Relaxed structures from a DFT study of H on O's site in a stack of orthorhombic Hf0.5Zr0.5O2 between TiN(111) electrodes with 5.6 more O per nm²

They can include metastable forms and reference structures, such as a clean host or a free molecule. Learned potentials proposed many of the starting structures, and made any amorphous part.

A periodic cell (HHf36N60O161Ti80Zr36), relaxed in r2SCAN:
374
Lattice="15.1531 0 0 0 10.5307 0 -0.4786 1.3889 25.1728" pbc="T T T"
Ti 1.724 2.483 0.035
Ti 7.707 2.505 0.016
Ti 4.685 2.556 0.019
Ti 9.192 5.071 0.029
Ti 6.17 5.181 -0.002
Ti 12.3 5.218 0.028
Ti 1.704 7.765 0.045
Ti 4.668 7.828 0.014
Ti 7.741 7.785 0.005
Ti 10.751 7.801 0.018
Ti 9.2 10.331 0.035
Ti 3.221 5.105 0.072
Ti 3.184 10.352 0.052
N 12.262 3.438 1.01
N 1.679 0.755 1.135
N 4.698 0.773 1.123
N 7.71 0.762 1.13
N 10.729 0.754 1.101
N 13.786 0.823 1.059
N 0.194 3.424 1.081
N 6.205 3.419 1.119
N 1.664 6.015 1.121
N 7.713 6.029 1.122
N 10.757 5.998 1.071
N 4.703 6.056 1.143
N 13.793 6.068 1.117
N 0.143 8.688 1.073
N 6.213 8.68 1.111
N 12.286 8.704 1.081
N 3.2 3.383 1.171
N 9.202 3.357 1.163
N 3.187 8.646 1.173
N 9.234 8.624 1.154
Ti 0.134 1.647 2.284
Ti 3.175 1.647 2.31
Ti 9.237 1.634 2.303
Ti 6.209 1.657 2.31
Ti 12.29 1.675 2.259
Ti 1.676 4.28 2.3
Ti 4.712 4.273 2.336
Ti 7.704 4.264 2.326
Ti 10.736 4.259 2.277
Ti 13.804 4.299 2.25
Ti 0.128 6.921 2.294
Ti 3.202 6.926 2.326
Ti 6.21 6.92 2.306
Ti 9.243 6.907 2.299
Ti 12.288 6.936 2.293
Ti 4.698 9.534 2.324
Ti 7.719 9.533 2.324
Ti 10.745 9.543 2.285
Ti 1.68 9.552 2.302
Ti 13.787 9.582 2.266
N 1.661 2.531 3.542
N 10.759 2.524 3.532
N 13.789 2.543 3.512
N 0.147 5.17 3.529
N 12.276 5.168 3.514
N 1.654 7.797 3.54
N 10.764 7.789 3.538
N 13.789 7.811 3.523
N 0.144 10.438 3.531
N 12.276 10.444 3.513
N 4.701 2.514 3.571
N 7.723 2.506 3.574
N 6.209 5.143 3.572
N 9.234 5.14 3.552
N 3.184 5.161 3.561
N 4.704 7.786 3.576
N 7.726 7.772 3.569
N 3.186 10.426 3.561
N 6.209 10.407 3.567
N 9.232 10.408 3.557
Ti 7.709 0.74 4.819
Ti 1.652 0.789 4.79
Ti 4.706 0.761 4.815
Ti 10.755 0.773 4.785
Ti 13.788 0.777 4.775
Ti 0.142 3.417 4.771
Ti 3.18 3.405 4.807
Ti 6.221 3.365 4.841
Ti 9.245 3.399 4.802
Ti 12.285 3.42 4.757
Ti 4.705 6.027 4.813
Ti 7.71 6.006 4.817
Ti 10.75 6.03 4.779
Ti 13.793 6.039 4.782
Ti 1.655 6.051 4.79
Ti 6.22 8.629 4.835
Ti 0.138 8.684 4.778
Ti 3.173 8.67 4.807
Ti 9.244 8.66 4.794
Ti 12.29 8.687 4.763
N 10.76 4.305 5.939
N 12.278 6.941 5.947
N 10.762 9.576 5.935
N 6.203 1.597 6.036
N 9.256 1.63 5.979
N 0.152 1.659 5.981
N 3.179 1.674 5.961
N 12.276 1.677 5.951
N 7.734 4.223 6.04
N 1.655 4.303 5.954
N 4.686 4.261 5.999
N 13.781 4.295 5.965
N 0.154 6.926 5.978
N 3.182 6.941 5.967
N 6.201 6.859 6.031
N 9.256 6.891 5.973
N 4.682 9.529 5.995
N 7.735 9.491 6.034
N 1.656 9.575 5.959
N 13.777 9.566 5.97
Ti 10.78 2.579 7.045
Ti 12.229 5.186 7.026
Ti 10.777 7.848 7.027
Ti 12.228 10.451 7.04
Ti 7.741 2.418 7.115
Ti 4.669 2.526 7.102
Ti 1.702 2.563 7.054
Ti 13.784 2.555 7.054
Ti 6.206 5.085 7.111
Ti 0.154 5.169 7.065
Ti 3.152 5.202 7.053
Ti 9.264 5.159 7.089
Ti 7.74 7.691 7.105
Ti 1.695 7.831 7.053
Ti 4.68 7.802 7.1
Ti 13.787 7.818 7.062
Ti 6.204 10.344 7.113
Ti 0.151 10.428 7.07
Ti 9.266 10.421 7.087
Ti 3.155 10.473 7.058
O 1.625 0.84 8.336
O 10.759 0.842 8.289
O 3.175 3.479 8.295
O 12.321 3.489 8.308
O 1.637 6.098 8.334
O 10.761 6.108 8.258
O 3.178 8.745 8.296
O 12.303 8.737 8.328
O 4.573 0.623 8.533
O 7.596 0.603 8.504
O 13.957 0.782 8.533
O 6.362 3.218 8.521
O 9.362 3.245 8.515
O -0.026 3.412 8.528
O 4.577 5.882 8.531
O 7.59 5.854 8.506
O 13.972 6.045 8.521
O 6.348 8.488 8.505
O 9.342 8.536 8.452
O -0.021 8.68 8.526
Hf 0.474 1.762 9.799
Hf 13.47 4.382 9.785
Hf 0.496 7.033 9.793
Hf 13.454 9.661 9.81
Hf 5.868 1.545 9.907
Hf 8.061 4.165 9.884
Hf 5.871 6.809 9.9
Hf 8.056 9.441 9.858
Hf 10.602 1.885 10.049
Hf 3.321 4.571 10.034
Hf 10.659 7.187 9.997
Hf 3.324 9.83 10.039
O 12.101 5.771 10.631
O 1.847 3.169 10.653
O 1.867 8.431 10.661
O 12.054 11.012 10.685
O 4.619 3.132 10.797
O 12.021 3.212 10.831
O 9.323 5.747 10.759
O 4.635 8.394 10.803
O 9.278 11.014 10.822
O 1.918 0.624 10.873
O 7.249 2.543 10.923
O 6.673 5.17 10.891
O 1.932 5.894 10.876
O 7.287 7.793 10.874
O 12.055 8.474 10.851
O 6.646 10.412 10.869
O 14.516 3.167 11.147
O 14.593 5.798 11.123
O 14.547 8.442 11.14
O 9.521 8.55 11.122
O 14.57 11.063 11.137
O 9.492 3.285 11.247
O 4.441 0.675 11.279
O 4.454 5.934 11.271
Zr 3.079 2.121 12.109
Zr 10.861 4.74 12.067
Zr 3.106 7.385 12.124
Zr 13.032 1.895 12.161
Zr 0.913 4.553 12.174
Zr 13.095 7.172 12.152
Zr 0.918 9.817 12.18
Zr 10.798 9.938 12.171
Zr 8.51 6.996 12.4
Zr 8.468 1.722 12.467
Zr 5.477 4.356 12.451
Zr 5.453 9.633 12.462
O 6.909 3.111 13.447
O 11.854 3.222 13.395
O 7.062 5.727 13.396
O 12.306 5.696 13.396
O 2.12 5.852 13.445
O 6.904 8.359 13.368
O 11.973 8.49 13.38
O 7 11.004 13.392
O 12.273 10.967 13.447
O 1.656 3.078 13.455
O 1.67 8.343 13.457
O 2.112 11.12 13.453
O 4.337 2.696 13.696
O 9.606 5.405 13.672
O 4.352 7.964 13.727
O 9.525 8.178 13.735
O 9.554 10.677 13.736
O 14.189 2.442 13.898
O -0.234 5.089 13.887
O 14.229 7.713 13.915
O -0.233 10.365 13.888
O 9.291 2.72 14.057
O 4.713 5.279 14.108
O 4.676 10.531 14.141
Hf 10.913 1.629 14.632
Hf 10.944 6.913 14.57
Hf 0.714 1.58 14.716
Hf 5.855 1.632 14.723
Hf 13.247 4.206 14.667
Hf 3.035 4.264 14.67
Hf 8.094 4.291 14.716
Hf 0.731 6.837 14.714
Hf 5.93 6.914 14.739
Hf 8.08 9.416 14.721
Hf 3.013 9.516 14.708
Hf 13.264 9.491 14.69
H 8.06 7.353 15.098
O 11.851 3.003 15.91
O 12.221 5.638 15.866
O 11.84 8.269 15.897
O 12.202 10.886 15.935
O 7.178 10.962 15.94
O 1.738 2.972 15.968
O 6.781 3.034 15.98
O 2.091 5.601 15.977
O 7.066 5.596 16.011
O 1.72 8.231 15.975
O 6.541 8.458 16.037
O 2.069 10.884 15.987
O 9.84 6.358 16.309
O 9.848 1.12 16.406
O 4.092 3.73 16.419
O 14.229 3.697 16.445
O 9.13 9.037 16.445
O -0.302 1.053 16.465
O 4.786 1.174 16.513
O 9.137 3.774 16.466
O -0.283 6.321 16.463
O 4.775 6.431 16.51
O 14.236 8.977 16.458
O 4.005 9.055 16.513
Zr 8.144 7.251 17.119
Zr 8.183 1.978 17.223
Zr 13.191 1.951 17.217
Zr 10.831 4.628 17.158
Zr 13.204 7.231 17.185
Zr 10.814 9.879 17.219
Zr 3.096 1.979 17.288
Zr 0.723 4.584 17.266
Zr 5.714 4.596 17.291
Zr 3.125 7.249 17.285
Zr 0.722 9.855 17.3
Zr 5.728 9.934 17.262
O 12.183 5.886 18.422
O 11.824 3.243 18.462
O 7.141 5.919 18.513
O 11.849 8.513 18.456
O 12.176 11.146 18.527
O 7.128 11.176 18.516
O 1.747 3.274 18.581
O 6.798 3.283 18.572
O 2.075 5.897 18.574
O 1.746 8.541 18.6
O 6.775 8.546 18.573
O 2.064 11.181 18.587
O 14.245 2.553 18.94
O 9.799 5.202 18.889
O 9.208 7.852 18.899
O 14.239 7.851 18.941
O 4.142 2.615 19.027
O 9.18 2.565 18.982
O -0.324 5.208 18.983
O 4.709 5.226 19.02
O -0.315 10.467 19.038
O 4.709 10.504 19.04
O 9.784 10.472 18.958
O 4.133 7.859 19.055
Hf 13.146 4.293 19.703
Hf 10.854 6.936 19.695
Hf 0.69 1.686 19.823
Hf 5.81 1.688 19.778
Hf 10.83 1.685 19.759
Hf 3.074 4.315 19.847
Hf 8.198 4.33 19.77
Hf 0.689 6.94 19.773
Hf 5.824 6.948 19.762
Hf 8.161 9.539 19.769
Hf 13.159 9.538 19.758
Hf 3.115 9.562 19.843
O 12.175 5.631 20.942
O 11.826 3 21.035
O 11.802 8.269 21.013
O 7.102 5.601 21.07
O 7.114 10.875 21.066
O 12.197 10.946 21.134
O 1.69 3.001 21.175
O 6.753 3.011 21.18
O 2.07 5.645 21.179
O 6.791 8.241 21.194
O 1.675 8.268 21.191
O 2.116 10.893 21.178
O 9.701 6.271 21.29
O 9.211 3.644 21.437
O 14.195 3.644 21.352
O 4.747 6.315 21.433
O -0.351 6.353 21.419
O 9.203 8.894 21.45
O 14.145 8.974 21.432
O 9.74 11.546 21.407
O -0.313 11.559 21.527
O 4.767 11.596 21.459
O 4.108 3.668 21.552
O 4.119 8.91 21.565
Zr 8.191 1.947 22.225
Zr 10.81 9.824 22.212
Zr 3.145 1.942 22.264
Zr 13.255 2.061 22.334
Zr 10.836 4.687 22.277
Zr 3.144 7.14 22.299
Zr 8.206 7.116 22.269
Zr 0.589 9.808 22.265
Zr 0.452 4.704 22.363
Zr 5.693 4.688 22.383
Zr 5.697 9.937 22.391
Zr 13.235 7.246 22.489
O 11.682 6.272 23.318
O 14.034 5.471 23.615
O 11.838 3.18 23.731
O 11.86 8.791 23.695
O -0.289 3.01 23.83
O 9.563 5.277 23.8
O 7.024 5.815 23.752
O -0.258 8.382 23.817
O 7.172 10.995 23.776
O 5.723 3.184 23.903
O 1.427 5.668 23.937
O 4.217 5.694 23.867
O 5.722 8.465 23.921
O 1.221 10.888 23.937
O 4.224 10.939 23.875
O 13.322 11.155 23.882
O 8.656 2.83 23.996
O 2.73 2.951 23.99
O 2.718 8.248 23.982
O 8.724 8.171 23.975
O 10.221 10.876 23.962
Ti 13.39 3.973 25.085
Ti -0.343 6.601 25.104
Ti 13.307 9.184 25.098
Ti -0.296 11.87 25.146
Ti 10.188 3.885 25.167
Ti 5.72 11.83 25.162
Ti 11.777 11.851 25.151

A periodic cell (HHf36N60O161Ti80Zr36), relaxed in r2SCAN:
374
Lattice="15.1531 0 0 0 10.5307 0 -0.4786 1.3889 25.1728" pbc="T T T"
Ti 1.712 2.499 0.03
Ti 7.689 2.531 0.01
Ti 4.661 2.575 0.012
Ti 9.171 5.094 0.03
Ti 12.283 5.255 0.011
Ti 1.684 7.777 0.043
Ti 4.643 7.849 0.005
Ti 7.725 7.806 0.001
Ti 10.723 7.825 0.022
Ti 3.164 10.376 0.045
Ti 9.184 10.353 0.033
Ti 3.2 5.129 0.068
N 12.243 3.462 0.998
N 1.657 0.775 1.132
N 4.676 0.796 1.116
N 7.688 0.786 1.122
N 10.712 0.783 1.093
N 13.769 0.847 1.052
N 0.175 3.44 1.078
N 6.183 3.441 1.112
N 1.644 6.034 1.119
N 10.737 6.026 1.07
N 4.68 6.08 1.137
N 7.69 6.051 1.119
N 13.775 6.094 1.107
N 0.128 8.708 1.079
N 6.19 8.703 1.102
N 12.264 8.728 1.082
N 3.179 3.407 1.166
N 9.183 3.384 1.158
N 9.212 8.65 1.153
N 3.164 8.669 1.167
Ti 13.779 4.322 2.244
Ti 0.112 1.674 2.28
Ti 3.153 1.669 2.305
Ti 6.184 1.681 2.301
Ti 9.217 1.663 2.293
Ti 12.271 1.702 2.25
Ti 1.652 4.302 2.296
Ti 4.689 4.298 2.329
Ti 7.684 4.287 2.32
Ti 10.721 4.285 2.269
Ti 0.109 6.945 2.293
Ti 3.182 6.948 2.324
Ti 6.185 6.945 2.297
Ti 9.218 6.935 2.296
Ti 12.268 6.962 2.29
Ti 1.654 9.572 2.296
Ti 4.676 9.561 2.315
Ti 7.698 9.558 2.312
Ti 10.726 9.569 2.281
Ti 13.768 9.606 2.268
N 1.637 2.555 3.539
N 10.739 2.555 3.525
N 13.767 2.567 3.51
N 0.124 5.192 3.527
N 9.213 5.17 3.543
N 12.256 5.193 3.508
N 1.631 7.819 3.539
N 10.744 7.817 3.531
N 13.768 7.834 3.523
N 9.211 10.441 3.543
N 0.122 10.462 3.53
N 12.257 10.473 3.508
N 4.677 2.541 3.564
N 7.7 2.536 3.563
N 3.158 5.186 3.556
N 6.184 5.17 3.563
N 4.677 7.811 3.567
N 7.701 7.799 3.558
N 6.184 10.436 3.555
N 3.161 10.451 3.554
Ti 1.628 0.813 4.787
Ti 4.679 0.79 4.806
Ti 7.685 0.775 4.8
Ti 10.734 0.809 4.775
Ti 13.765 0.801 4.776
Ti 0.117 3.444 4.773
Ti 3.154 3.431 4.801
Ti 6.198 3.399 4.83
Ti 9.223 3.433 4.795
Ti 12.263 3.449 4.754
Ti 7.683 6.033 4.806
Ti 1.631 6.074 4.788
Ti 4.679 6.054 4.809
Ti 10.729 6.059 4.771
Ti 13.771 6.063 4.782
Ti 0.114 8.709 4.782
Ti 3.147 8.697 4.799
Ti 6.19 8.66 4.814
Ti 9.219 8.694 4.776
Ti 12.268 8.716 4.759
N 10.74 4.339 5.935
N 12.254 6.968 5.946
N 10.74 9.614 5.915
N 6.18 1.63 6.021
N 0.128 1.682 5.985
N 3.154 1.702 5.954
N 9.23 1.67 5.965
N 12.253 1.704 5.954
N 1.631 4.329 5.955
N 4.661 4.293 5.992
N 7.708 4.258 6.025
N 13.761 4.319 5.964
N 6.173 6.887 6.017
N 9.231 6.924 5.958
N 0.127 6.95 5.983
N 3.157 6.969 5.964
N 7.705 9.53 6
N 1.631 9.598 5.958
N 4.655 9.558 5.98
N 13.753 9.592 5.972
Ti 10.749 2.613 7.042
Ti 12.216 5.207 7.021
Ti 10.743 7.901 7.011
Ti 3.132 10.5 7.048
Ti 12.202 10.473 7.04
Ti 7.714 2.461 7.102
Ti 1.681 2.588 7.053
Ti 4.648 2.559 7.091
Ti 13.76 2.584 7.058
Ti 6.182 5.114 7.106
Ti 0.13 5.192 7.072
Ti 3.126 5.229 7.052
Ti 9.233 5.187 7.072
Ti 7.713 7.743 7.072
Ti 4.657 7.834 7.09
Ti 13.756 7.849 7.065
Ti 1.671 7.854 7.052
Ti 6.177 10.375 7.093
Ti 9.238 10.448 7.057
Ti 0.126 10.451 7.073
O 10.743 6.161 8.235
O 1.613 0.859 8.337
O 10.725 0.871 8.272
O 3.16 3.507 8.291
O 12.297 3.524 8.322
O 1.612 6.127 8.335
O 9.246 8.631 8.312
O 3.157 8.774 8.281
O 12.26 8.763 8.341
O 4.557 0.655 8.517
O 7.563 0.659 8.479
O 13.945 0.792 8.539
O 6.321 3.252 8.493
O 9.331 3.284 8.502
O -0.049 3.426 8.536
O 4.56 5.926 8.525
O 7.56 5.91 8.502
O 6.338 8.533 8.496
O -0.057 8.689 8.541
O 13.947 6.056 8.551
Hf 0.455 1.77 9.798
Hf 13.444 4.389 9.813
Hf 0.465 7.04 9.802
Hf 8.022 9.493 9.8
Hf 13.417 9.663 9.833
Hf 5.85 1.593 9.88
Hf 8.086 4.219 9.89
Hf 5.871 6.834 9.882
Hf 3.307 4.582 10.036
Hf 10.671 7.118 10.001
Hf 3.301 9.849 10.026
Hf 10.598 1.86 10.057
O 1.843 3.17 10.652
O 9.325 5.719 10.695
O 12.078 5.752 10.711
O 1.851 8.44 10.652
O 12.035 11.016 10.653
O 4.609 3.14 10.785
O 4.601 8.406 10.764
O 9.239 11.036 10.797
O 1.897 0.629 10.879
O 7.225 2.615 10.921
O 12.007 3.201 10.859
O 6.657 5.211 10.864
O 1.909 5.894 10.874
O 7.18 7.942 10.944
O 12.073 8.431 10.896
O 9.549 8.568 10.863
O 6.662 10.51 10.874
O 14.507 3.168 11.149
O 14.557 11.057 11.14
O 14.575 5.81 11.161
O 14.541 8.442 11.172
O 4.432 0.67 11.255
O 9.492 3.279 11.28
O 4.444 5.94 11.255
Zr 3.084 2.109 12.102
Zr 3.095 7.377 12.099
Zr 13.027 1.851 12.151
Zr 0.913 4.543 12.184
Zr 10.827 4.678 12.152
Zr 13.107 7.186 12.213
Zr 0.911 9.811 12.184
Zr 10.685 9.838 12.224
Zr 8.417 1.69 12.415
Zr 5.526 4.34 12.413
O 10.561 6.826 12.431
Zr 8.502 7.227 12.395
Zr 5.496 9.592 12.406
O 6.889 3.084 13.441
O 11.841 3.17 13.406
O 12.411 5.626 13.392
O 7.141 5.724 13.406
O 2.15 5.837 13.442
O 7.061 10.969 13.422
O 12.311 10.953 13.435
O 1.665 3.058 13.45
O 1.672 8.328 13.45
O 6.879 8.33 13.481
O 11.916 8.494 13.484
O 2.134 11.101 13.452
O 4.334 2.651 13.701
O 4.348 7.912 13.693
O 14.211 2.421 13.888
O -0.177 5.063 13.934
O 9.804 5.094 13.945
O 14.239 7.702 13.909
O -0.212 10.346 13.902
O 9.766 10.52 13.976
O 9.201 2.521 14.115
O 4.75 5.224 14.086
O 4.723 10.492 14.086
H 9.045 7.583 14.328
Hf 10.941 1.601 14.641
Hf 10.956 6.825 14.61
Hf 0.738 1.556 14.716
Hf 5.861 1.605 14.724
Hf 3.061 4.227 14.656
Hf 8.122 4.233 14.719
Hf 13.278 4.163 14.665
Hf 0.763 6.819 14.719
Hf 5.91 6.854 14.707
Hf 3.056 9.49 14.666
Hf 8.157 9.478 14.664
Hf 13.265 9.492 14.71
O 11.892 2.983 15.925
O 12.235 5.617 15.852
O 11.887 8.228 15.93
O 7.192 10.9 15.941
O 12.24 10.868 15.949
O 1.783 2.942 15.962
O 6.799 3 15.99
O 2.132 5.578 15.973
O 7.175 5.626 15.978
O 1.791 8.206 15.97
O 6.82 8.266 16.008
O 2.12 10.843 15.986
O 4.142 3.697 16.412
O 9.882 6.359 16.392
O 4.151 8.969 16.413
O 9.213 8.979 16.4
O -0.261 1.037 16.472
O 4.821 1.112 16.5
O 9.904 1.11 16.491
O 9.15 3.743 16.506
O 14.264 3.679 16.453
O -0.244 6.307 16.468
O 4.823 6.377 16.494
O 14.284 8.955 16.456
Zr 8.222 1.95 17.238
Zr 13.222 1.927 17.227
Zr 10.856 4.587 17.159
Zr 8.234 7.208 17.239
Zr 13.242 7.213 17.194
Zr 5.806 9.845 17.237
Zr 10.844 9.844 17.216
Zr 3.147 1.946 17.279
Zr 0.76 4.56 17.262
Zr 5.776 4.582 17.266
Zr 3.167 7.211 17.272
Zr 0.761 9.833 17.297
O 12.226 5.846 18.417
O 11.848 3.211 18.47
O 7.168 5.891 18.531
O 11.88 8.48 18.479
O 7.172 11.14 18.517
O 12.225 11.118 18.54
O 1.783 3.251 18.574
O 6.827 3.26 18.576
O 2.117 5.877 18.565
O 1.805 8.52 18.583
O 6.824 8.523 18.583
O 2.106 11.16 18.587
O 14.277 2.531 18.946
O 9.824 5.18 18.894
O 14.279 7.836 18.946
O 9.2 2.532 19.011
O 4.173 2.581 19.023
O -0.283 5.185 18.982
O 4.745 5.196 19
O 4.185 7.842 19.022
O 9.236 7.827 18.953
O -0.272 10.44 19.041
O 9.829 10.423 18.981
O 4.755 10.463 18.983
Hf 13.181 4.267 19.697
Hf 10.918 6.9 19.71
Hf 10.865 1.65 19.762
Hf 0.727 1.663 19.821
Hf 5.842 1.655 19.761
Hf 3.111 4.291 19.836
Hf 8.232 4.295 19.784
Hf 0.728 6.919 19.769
Hf 5.845 6.923 19.779
Hf 8.199 9.533 19.804
Hf 13.191 9.523 19.764
Hf 3.158 9.552 19.832
O 12.2 5.603 20.935
O 11.852 2.976 21.037
O 11.834 8.246 21.034
O 7.129 5.572 21.081
O 7.133 10.852 21.072
O 12.216 10.923 21.139
O 1.714 2.978 21.17
O 6.773 2.978 21.184
O 2.096 5.623 21.169
O 1.7 8.249 21.178
O 6.818 8.212 21.209
O 2.14 10.872 21.175
O 9.732 6.249 21.279
O 14.22 3.634 21.351
O -0.323 6.341 21.412
O 4.754 6.284 21.419
O 14.173 8.963 21.438
O 9.754 11.517 21.401
O 4.77 11.55 21.418
O 4.133 3.641 21.545
O 9.234 3.622 21.452
O 4.147 8.877 21.549
O 9.232 8.874 21.479
O -0.294 11.544 21.525
Zr 8.215 1.926 22.232
Zr 10.834 9.808 22.226
Zr 3.171 1.922 22.266
Zr 13.28 2.053 22.335
Zr 10.858 4.674 22.281
Zr 3.154 7.117 22.307
Zr 8.246 7.076 22.287
Zr 0.619 9.792 22.262
Zr 0.48 4.688 22.357
Zr 5.709 4.67 22.38
Zr 5.711 9.917 22.383
Zr 13.275 7.231 22.497
O 11.716 6.245 23.312
O 14.061 5.462 23.603
O 11.828 3.186 23.73
O 11.83 8.751 23.738
O -0.306 3.002 23.828
O 9.548 5.327 23.774
O 7.008 5.815 23.761
O -0.276 8.383 23.823
O 7.163 11.007 23.774
O 5.702 3.189 23.904
O 1.432 5.688 23.923
O 4.203 5.713 23.858
O 5.699 8.474 23.924
O 1.203 10.896 23.936
O 4.202 10.965 23.854
O 13.3 11.146 23.884
O 8.64 2.857 23.994
O 2.711 2.968 23.974
O 8.7 8.19 23.981
O 2.696 8.27 23.963
O 10.21 10.891 23.955
Ti 13.373 3.999 25.076
Ti -0.36 6.606 25.104
Ti 13.294 9.228 25.108
Ti -0.314 11.878 25.146
Ti 11.759 11.872 25.147
Ti 10.161 3.916 25.158
Ti 5.671 6.591 25.166
Ti 5.699 11.852 25.153
